Relaxed structures from a DFT study of these cases:
- Cl in place of one Ni atom 3.3 Å below the Ni/Si-terminated NiSi(010) surface; axes b < a < c
- Cl in place of one Ni atom 5.0 Å below the Ni/Si-terminated NiSi(010) surface; axes b < a < c

They can include metastable forms, forms that only their symmetry keeps from distorting, and reference structures, such as a clean host or a free molecule. Many lattices were held, and may come from another functional. Learned potentials proposed many of the starting structures, and made any amorphous part.

A slab (1 Cl, 27 Ni and 28 Si atoms), relaxed in rev-vdW-DF2 with the first 16 atoms held:
56
Lattice="7.6088 0 0 -0.6272 7.5829 0 0 0 23.6" pbc="T T F"
Ni 6.301 1.15 5.5
Ni 0.941 2.583 5.5
Si 3.208 2.787 5.5
Si 6.317 3.427 5.5
Ni 2.183 4.942 5.5
Ni 4.431 6.374 5.5
Si 6.699 6.578 5.5
Si 2.199 7.218 5.5
Si 4.782 0.365 7.181
Si 0.283 1.005 7.181
Ni 2.55 1.209 7.181
Ni 4.799 2.641 7.181
Si 0.664 4.156 7.181
Si 3.774 4.796 7.181
Ni 6.041 5 7.181
Ni 0.681 6.433 7.181
Si 3.189 2.793 8.824
Si 6.325 3.415 8.832
Si 6.691 6.583 8.843
Si 2.206 7.201 8.83
Ni 6.293 1.14 8.87
Ni 0.927 2.573 8.865
Ni 2.171 4.93 8.875
Ni 4.424 6.363 8.878
Si 4.762 0.37 10.527
Si 0.286 0.994 10.534
Ni 2.55 1.207 10.494
Ni 4.795 2.639 10.494
Si 0.651 4.147 10.535
Si 3.784 4.777 10.52
Ni 6.05 5 10.518
Ni 0.689 6.443 10.53
Ni 2.178 4.959 12.149
Ni 6.295 1.124 12.208
Ni 0.927 2.556 12.209
Si 3.173 2.771 12.162
Si 6.311 3.381 12.15
Ni 4.426 6.379 12.175
Si 6.693 6.581 12.188
Si 2.232 7.265 12.225
Ni 4.745 2.638 13.814
Si 0.644 4.233 13.806
Si 3.766 4.758 13.807
Ni 6.022 4.941 13.773
Ni 0.698 6.464 13.821
Si 4.917 0.4 13.97
Si 0.257 0.963 13.959
Ni 2.612 1.199 13.954
Si 6.438 3.094 15.202
Ni 0.974 2.599 15.258
Ni 2.16 4.884 15.342
Ni 4.398 6.258 15.357
Si 6.577 6.611 15.375
Si 2.303 7.117 15.471
Si 3.21 2.852 15.565
Cl 4.088 2.53 17.461

A slab (1 Cl, 27 Ni and 28 Si atoms), relaxed in rev-vdW-DF2 with the first 16 atoms held:
56
Lattice="7.6088 0 0 -0.6272 7.5829 0 0 0 23.6" pbc="T T F"
Ni 6.301 1.15 5.5
Ni 0.941 2.583 5.5
Si 3.208 2.787 5.5
Si 6.317 3.427 5.5
Ni 2.183 4.942 5.5
Ni 4.431 6.374 5.5
Si 6.699 6.578 5.5
Si 2.199 7.218 5.5
Si 4.782 0.365 7.181
Si 0.283 1.005 7.181
Ni 2.55 1.209 7.181
Ni 4.799 2.641 7.181
Si 0.664 4.156 7.181
Si 3.774 4.796 7.181
Ni 6.041 5 7.181
Ni 0.681 6.433 7.181
Si 3.196 2.787 8.839
Si 6.319 3.411 8.831
Si 6.685 6.589 8.829
Si 2.211 7.206 8.833
Ni 6.288 1.14 8.868
Ni 0.927 2.569 8.873
Ni 2.176 4.931 8.877
Ni 4.423 6.367 8.868
Si 4.771 0.364 10.541
Si 0.274 0.977 10.534
Ni 2.548 1.201 10.509
Ni 4.804 2.641 10.524
Si 0.632 4.156 10.514
Si 3.794 4.79 10.52
Ni 6.049 5.005 10.506
Ni 0.681 6.442 10.505
Ni 2.16 4.949 12.12
Ni 6.308 1.129 12.23
Ni 0.916 2.567 12.169
Si 3.164 2.78 12.157
Si 6.328 3.417 12.188
Ni 4.432 6.378 12.204
Si 6.701 6.565 12.193
Si 2.203 7.23 12.218
Ni 4.771 2.636 13.796
Si 0.674 4.195 13.849
Si 3.764 4.734 13.777
Si 4.885 0.408 13.948
Ni 2.553 1.22 13.875
Ni 6.054 4.942 13.881
Ni 0.671 6.445 13.857
Si 0.238 1.01 13.986
Si 6.382 3.154 15.346
Ni 4.362 6.259 15.302
Ni 0.952 2.604 15.369
Ni 2.201 4.9 15.368
Si 6.53 6.71 15.381
Si 2.296 7.153 15.41
Si 3.216 2.873 15.507
Cl -0.515 6.845 17.405

A slab (1 Cl, 27 Ni and 28 Si atoms), relaxed in rev-vdW-DF2 with the first 16 atoms held:
56
Lattice="7.6088 0 0 -0.6272 7.5829 0 0 0 23.6" pbc="T T F"
Ni 6.301 1.15 5.5
Ni 0.941 2.583 5.5
Si 3.208 2.787 5.5
Si 6.317 3.427 5.5
Ni 2.183 4.942 5.5
Ni 4.431 6.374 5.5
Si 6.699 6.578 5.5
Si 2.199 7.218 5.5
Si 4.782 0.365 7.181
Si 0.283 1.005 7.181
Ni 2.55 1.209 7.181
Ni 4.799 2.641 7.181
Si 0.664 4.156 7.181
Si 3.774 4.796 7.181
Ni 6.041 5 7.181
Ni 0.681 6.433 7.181
Si 3.187 2.786 8.838
Si 6.326 3.417 8.831
Si 6.684 6.586 8.828
Si 2.208 7.216 8.845
Ni 6.291 1.142 8.869
Ni 0.931 2.564 8.876
Ni 2.175 4.936 8.867
Ni 4.422 6.363 8.876
Si 4.779 0.372 10.529
Si 0.29 0.98 10.527
Ni 4.794 2.648 10.493
Si 0.641 4.163 10.511
Si 3.771 4.775 10.535
Ni 6.043 5.009 10.504
Ni 0.68 6.44 10.501
Ni 2.561 1.199 10.558
Ni 2.145 4.946 12.147
Ni 6.328 1.137 12.188
Ni 0.958 2.576 12.162
Si 6.349 3.416 12.158
Ni 4.41 6.39 12.202
Si 6.684 6.563 12.206
Si 3.224 2.677 12.264
Si 2.142 7.243 12.268
Si 3.787 4.716 13.695
Si 4.569 0.548 13.764
Si 0.464 1.016 13.802
Ni 4.883 2.752 13.851
Si 0.721 4.091 13.904
Ni 6.106 4.958 13.855
Ni 0.663 6.392 13.887
Ni 6.268 1.056 15.159
Ni 4.391 6.36 15.232
Si 2.264 7.159 15.266
Ni 2.297 4.885 15.385
Si 6.61 6.653 15.425
Ni 0.981 2.531 15.456
Si 6.481 3.25 15.538
Si 4.374 4.176 16.069
Cl 2.413 1.189 16.681

A slab (1 Cl, 27 Ni and 28 Si atoms), relaxed in rev-vdW-DF2 with the first 16 atoms held:
56
Lattice="7.6088 0 0 -0.6272 7.5829 0 0 0 23.6" pbc="T T F"
Ni 6.301 1.15 5.5
Ni 0.941 2.583 5.5
Si 3.208 2.787 5.5
Si 6.317 3.427 5.5
Ni 2.183 4.942 5.5
Ni 4.431 6.374 5.5
Si 6.699 6.578 5.5
Si 2.199 7.218 5.5
Si 4.782 0.365 7.181
Si 0.283 1.005 7.181
Ni 2.55 1.209 7.181
Ni 4.799 2.641 7.181
Si 0.664 4.156 7.181
Si 3.774 4.796 7.181
Ni 6.041 5 7.181
Ni 0.681 6.433 7.181
Si 3.174 2.782 8.839
Si 6.277 3.43 8.842
Si 2.23 7.195 8.828
Ni 6.268 1.145 8.851
Ni 0.906 2.583 8.921
Ni 2.203 4.941 8.898
Ni 4.448 6.328 8.873
Si 6.696 6.61 8.858
Si 0.592 4.288 10.378
Si 4.792 0.321 10.526
Ni 2.57 1.158 10.458
Ni 4.776 2.644 10.489
Si 0.228 1.027 10.559
Si 3.778 4.801 10.606
Ni 6.055 5.006 10.603
Ni 0.656 6.517 10.578
Ni 2.226 5.193 12.239
Ni 6.221 1.175 12.285
Si 3.521 2.228 12.321
Si 5.979 3.45 12.323
Ni 4.431 6.407 12.281
Si 6.705 6.652 12.315
Si 2.124 7.373 12.329
Cl 1.196 3.275 12.402
Si 3.73 4.826 13.978
Ni 6.005 5.017 13.963
Ni 0.657 6.555 14.041
Si 4.83 0.297 14.083
Si 0.196 1.037 14.091
Ni 2.587 1.131 14.235
Ni 4.72 2.644 14.152
Si 0.488 4.393 14.481
Ni 0.831 2.574 15.631
Ni 4.458 6.251 15.642
Ni 6.209 1.118 15.678
Ni 2.239 4.93 15.676
Si 6.662 6.676 15.738
Si 3.088 2.854 15.753
Si 6.247 3.419 15.782
Si 2.371 7.152 15.802

A slab (1 Cl, 27 Ni and 28 Si atoms), relaxed in rev-vdW-DF2 with the first 16 atoms held:
56
Lattice="7.6088 0 0 -0.6272 7.5829 0 0 0 23.6" pbc="T T F"
Ni 6.301 1.15 5.5
Ni 0.941 2.583 5.5
Si 3.208 2.787 5.5
Si 6.317 3.427 5.5
Ni 2.183 4.942 5.5
Ni 4.431 6.374 5.5
Si 6.699 6.578 5.5
Si 2.199 7.218 5.5
Si 4.782 0.365 7.181
Si 0.283 1.005 7.181
Ni 2.55 1.209 7.181
Ni 4.799 2.641 7.181
Si 0.664 4.156 7.181
Si 3.774 4.796 7.181
Ni 6.041 5 7.181
Ni 0.681 6.433 7.181
Si 3.175 2.782 8.835
Si 6.278 3.429 8.844
Si 2.23 7.194 8.826
Ni 6.268 1.147 8.851
Ni 0.907 2.583 8.921
Ni 2.2 4.939 8.9
Ni 4.447 6.33 8.871
Si 6.695 6.614 8.859
Si 0.592 4.283 10.385
Si 4.785 0.328 10.527
Ni 2.57 1.161 10.455
Ni 4.772 2.64 10.494
Si 0.234 1.031 10.561
Si 3.78 4.796 10.595
Ni 6.052 5.006 10.595
Ni 0.651 6.517 10.575
Ni 2.228 5.196 12.207
Ni 6.233 1.171 12.276
Si 3.391 2.328 12.292
Si 5.972 3.453 12.32
Ni 4.424 6.411 12.269
Si 6.702 6.64 12.316
Si 2.121 7.384 12.32
Cl 1.109 3.341 12.426
Si 3.695 4.836 13.968
Ni 5.963 5.022 13.963
Ni 0.654 6.565 14.042
Si 4.81 0.303 14.051
Si 0.191 1.051 14.077
Ni 4.694 2.634 14.09
Ni 2.573 1.144 14.22
Si 0.375 4.476 14.738
Ni 0.812 2.559 15.649
Ni 4.442 6.271 15.633
Ni 6.183 1.12 15.657
Si 3.077 2.873 15.719
Ni 2.256 4.958 15.71
Si 6.642 6.706 15.736
Si 6.128 3.393 15.821
Si 2.375 7.194 15.817

A slab (1 Cl, 27 Ni and 28 Si atoms), relaxed in rev-vdW-DF2 with the first 16 atoms held:
56
Lattice="7.6088 0 0 -0.6272 7.5829 0 0 0 23.6" pbc="T T F"
Ni 6.301 1.15 5.5
Ni 0.941 2.583 5.5
Si 3.208 2.787 5.5
Si 6.317 3.427 5.5
Ni 2.183 4.942 5.5
Ni 4.431 6.374 5.5
Si 6.699 6.578 5.5
Si 2.199 7.218 5.5
Si 4.782 0.365 7.181
Si 0.283 1.005 7.181
Ni 2.55 1.209 7.181
Ni 4.799 2.641 7.181
Si 0.664 4.156 7.181
Si 3.774 4.796 7.181
Ni 6.041 5 7.181
Ni 0.681 6.433 7.181
Si 3.19 2.786 8.833
Si 2.22 7.174 8.807
Ni 6.294 1.145 8.873
Ni 0.919 2.576 8.881
Si 6.298 3.428 8.854
Ni 2.174 4.915 8.856
Ni 4.434 6.357 8.867
Si 6.701 6.587 8.859
Ni 2.558 1.17 10.441
Si 4.764 0.346 10.53
Ni 4.746 2.615 10.548
Si 3.788 4.774 10.531
Ni 0.698 6.431 10.513
Si 0.301 1.077 10.573
Si 0.676 4.107 10.576
Ni 6.053 5.038 10.551
Si 6.347 3.35 12.054
Ni 2.213 4.917 12.134
Ni 6.332 1.146 12.232
Si 2.974 2.655 12.185
Ni 4.421 6.401 12.199
Si 6.73 6.697 12.187
Si 2.164 7.246 12.209
Ni 6.032 4.985 13.645
Ni 4.801 2.628 13.671
Cl 0.572 4.196 13.681
Si 3.763 4.724 13.829
Si 4.89 0.357 13.962
Si 0.346 1.145 14
Ni 2.626 1.133 13.993
Ni 0.625 6.563 13.95
Ni 6.294 1.48 15.443
Ni 4.622 6.179 15.388
Ni 1.041 2.933 15.482
Si 2.452 6.909 15.491
Si 3.309 2.575 15.576
Si 5.498 3.831 15.707
Si 6.682 6.9 15.675
Ni 2.862 4.696 16.018
Si 0.723 5.285 16.321

A slab (1 Cl, 27 Ni and 28 Si atoms), relaxed in rev-vdW-DF2 with the first 16 atoms held:
56
Lattice="7.6088 0 0 -0.6272 7.5829 0 0 0 23.6" pbc="T T F"
Ni 6.301 1.15 5.5
Ni 0.941 2.583 5.5
Si 3.208 2.787 5.5
Si 6.317 3.427 5.5
Ni 2.183 4.942 5.5
Ni 4.431 6.374 5.5
Si 6.699 6.578 5.5
Si 2.199 7.218 5.5
Si 4.782 0.365 7.181
Si 0.283 1.005 7.181
Ni 2.55 1.209 7.181
Ni 4.799 2.641 7.181
Si 0.664 4.156 7.181
Si 3.774 4.796 7.181
Ni 6.041 5 7.181
Ni 0.681 6.433 7.181
Si 2.276 7.061 8.639
Ni 6.284 1.129 8.822
Ni 0.906 2.612 8.812
Si 3.25 2.773 8.863
Si 6.283 3.452 8.857
Ni 2.188 4.854 8.941
Ni 4.417 6.347 8.945
Si 6.697 6.543 8.916
Cl 2.279 0.552 10.64
Ni 4.862 2.603 10.644
Si 3.766 4.711 10.644
Ni 6.033 4.955 10.641
Ni 0.606 6.202 10.64
Si 5.08 0.31 10.655
Si -0.112 1.539 10.657
Si 0.703 4.009 10.651
Ni 2.195 4.847 12.344
Si 6.687 6.551 12.349
Si 3.279 2.765 12.433
Si 6.282 3.459 12.433
Ni 4.419 6.347 12.351
Ni 6.283 1.14 12.491
Ni 0.916 2.618 12.492
Si 2.286 7.051 12.66
Si 0.307 1.006 14.127
Ni 2.576 1.198 14.058
Si 0.642 4.181 14.118
Si 3.778 4.772 14.098
Ni 6.035 5.021 14.101
Ni 0.622 6.437 14.071
Si 4.817 0.37 14.162
Ni 4.824 2.659 14.167
Ni 2.155 4.929 15.641
Ni 6.316 1.135 15.693
Ni 0.931 2.57 15.657
Ni 4.388 6.336 15.669
Si 3.174 2.851 15.762
Si 6.413 3.431 15.79
Si 6.658 6.629 15.781
Si 2.239 7.212 15.781
